Relaxed surfaces of TmIn3 (Pm-3m)

Miller indices refer to the conventional cell with roughly a = 4.5 Å. A slab's termination, or an adsorbate's site, needn't be the most stable one. Unless it was free, the lattice is the bulk crystal's, which may come from another functional.

A (111) slab with H added as an adsorbate (1 H, 9 In and 3 Tm atoms), relaxed in RPBE with the first 8 atoms held:
13
Lattice="6.624 0 0 3.312 5.7365 0 0 0 20.7085" pbc="T T F"
In 1.633 0.943 6.236
In 4.991 0.943 6.236
In 3.312 3.851 6.236
Tm 6.624 3.824 6.535
Tm 3.312 1.912 9.104
In 6.624 1.912 9.104
In 4.968 4.78 9.104
In 8.28 4.78 9.104
Tm 6.518 0.071 11.748
In 4.83 2.923 11.901
In 8.272 2.924 11.946
In 6.483 5.639 11.903
H 5.673 1.557 13.039

A (111) slab with H added as an adsorbate (1 H, 9 In and 3 Tm atoms), relaxed in RPBE with the first 8 atoms held:
13
Lattice="6.624 0 0 3.312 5.7365 0 0 0 20.7085" pbc="T T F"
In 1.633 0.943 6.236
In 4.991 0.943 6.236
In 3.312 3.851 6.236
Tm 6.624 3.824 6.535
Tm 3.312 1.912 9.104
In 6.624 1.912 9.104
In 4.968 4.78 9.104
In 8.28 4.78 9.104
Tm 6.624 0.067 11.711
In 6.624 5.677 11.921
In 1.723 2.926 11.962
In 4.901 2.926 11.962
H 6.624 1.907 12.828

A (111) slab with N added as an adsorbate (9 In, 1 N and 3 Tm atoms), relaxed in RPBE with the first 8 atoms held:
13
Lattice="6.624 0 0 3.312 5.7365 0 0 0 20.7085" pbc="T T F"
In 1.633 0.943 6.236
In 4.991 0.943 6.236
In 3.312 3.851 6.236
Tm 6.624 3.824 6.535
Tm 3.312 1.912 9.104
In 6.624 1.912 9.104
In 4.968 4.78 9.104
In 8.28 4.78 9.104
Tm 6.477 0.085 11.791
In 8.084 2.981 11.771
In 3.077 0.07 12.277
In 4.789 3.037 12.277
N 4.93 0.978 12.874

A (111) slab with N added as an adsorbate (9 In, 1 N and 3 Tm atoms), relaxed in RPBE with the first 8 atoms held:
13
Lattice="6.624 0 0 3.312 5.7365 0 0 0 20.7085" pbc="T T F"
In 1.633 0.943 6.236
In 4.991 0.943 6.236
In 3.312 3.851 6.236
Tm 6.624 3.824 6.535
Tm 3.312 1.912 9.104
In 6.624 1.912 9.104
In 4.968 4.78 9.104
In 8.28 4.78 9.104
In 3.277 0.101 11.763
Tm 6.606 0.189 11.841
In 4.902 3.036 12.082
In 8.252 3.275 12.631
N 6.606 1.964 12.923

A (111) slab (9 In and 3 Tm atoms), relaxed in RPBE with the first 8 atoms held:
12
Lattice="6.624 0 0 3.312 5.7365 0 0 0 20.7085" pbc="T T F"
In 1.633 0.943 6.236
In 4.991 0.943 6.236
In 3.312 3.851 6.236
Tm 6.624 3.824 6.535
Tm 3.312 1.912 9.104
In 6.624 1.912 9.104
In 4.968 4.78 9.104
In 8.28 4.78 9.104
Tm 6.624 0.017 11.669
In 3.311 0.003 11.967
In 4.981 2.894 11.969
In 8.263 2.899 11.981
